Relaxed crystal structures

CaCdO2 (Pmmn), relaxed in HSE06:
{"group": "Pmmn", "origin": 2, "cell": {"a": 3.373, "b": 4.765, "c": 6.644}, "sites": [["Cd", "2a", 0.25, 0.25, 0.6266], ["Ca", "2a", 0.25, 0.25, 0.1317], ["O", "2b", 0.25, 0.75, 0.1211], ["O", "2b", 0.25, 0.75, 0.6203]]}

SrCdO2 (Pmmn), relaxed in HSE06:
{"group": "Pmmn", "origin": 2, "cell": {"a": 3.468, "b": 5.011, "c": 6.86}, "sites": [["Cd", "2a", 0.25, 0.25, 0.6229], ["Sr", "2a", 0.25, 0.25, 0.1401], ["O", "2b", 0.25, 0.75, 0.1341], ["O", "2b", 0.25, 0.75, 0.6031]]}

CaCdO2 (Pmmm), relaxed in HSE06:
{"group": "Pmmm", "cell": {"a": 3.369, "b": 4.763, "c": 9.995}, "sites": [["Cd", "1a", 0, 0, 0], ["Cd", "2t", 0.5, 0.5, 0.165], ["Ca", "2q", 0, 0, 0.3285], ["Ca", "1h", 0.5, 0.5, 0.5], ["O", "1e", 0, 0.5, 0], ["O", "2s", 0.5, 0, 0.1643], ["O", "2r", 0, 0.5, 0.3329], ["O", "1d", 0.5, 0, 0.5]]}

SrCdO2 (Pmmm), relaxed in HSE06:
{"group": "Pmmm", "cell": {"a": 3.47, "b": 4.996, "c": 10.344}, "sites": [["Cd", "1a", 0, 0, 0], ["Cd", "2t", 0.5, 0.5, 0.1558], ["Sr", "2q", 0, 0, 0.3186], ["Sr", "1h", 0.5, 0.5, 0.5], ["O", "1e", 0, 0.5, 0], ["O", "2s", 0.5, 0, 0.1503], ["O", "2r", 0, 0.5, 0.3191], ["O", "1d", 0.5, 0, 0.5]]}

SrCdO2 (Cmmm), relaxed in HSE06:
{"group": "Cmmm", "cell": {"a": 4.984, "b": 14.466, "c": 4.985}, "sites": [["Cd", "2a", 0, 0, 0], ["Cd", "4j", 0, 0.1652, 0.5], ["Sr", "4i", 0, 0.3319, 0], ["Sr", "2c", 0.5, 0, 0.5], ["O", "2d", 0, 0, 0.5], ["O", "4i", 0, 0.1565, 0], ["O", "4j", 0, 0.3234, 0.5], ["O", "2b", 0.5, 0, 0]]}

TlLaO2 (P63/mmc), relaxed in HSE06:
{"group": "P6_3/mmc", "cell": {"a": 3.723, "c": 12.892}, "sites": [["Tl", "2c", "1/3", "2/3", 0.25], ["La", "2a", 0, 0, 0], ["O", "4f", "1/3", "2/3", 0.59]]}

CaCdO2 (Cmmm), relaxed in HSE06:
{"group": "Cmmm", "cell": {"a": 4.752, "b": 14.186, "c": 4.756}, "sites": [["Cd", "2a", 0, 0, 0], ["Cd", "4j", 0, 0.1671, 0.5], ["Ca", "4i", 0, 0.3336, 0], ["Ca", "2c", 0.5, 0, 0.5], ["O", "2d", 0, 0, 0.5], ["O", "4i", 0, 0.1662, 0], ["O", "4j", 0, 0.3328, 0.5], ["O", "2b", 0.5, 0, 0]]}

SrCdO2 (I41/amd), relaxed in HSE06:
{"group": "I4_1/amd", "origin": 2, "cell": {"a": 5.014, "c": 9.542}, "sites": [["Sr", "4a", 0, 0.75, 0.125], ["Cd", "4b", 0, 0.25, 0.375], ["O", "8e", 0, 0.25, 0.1391]]}
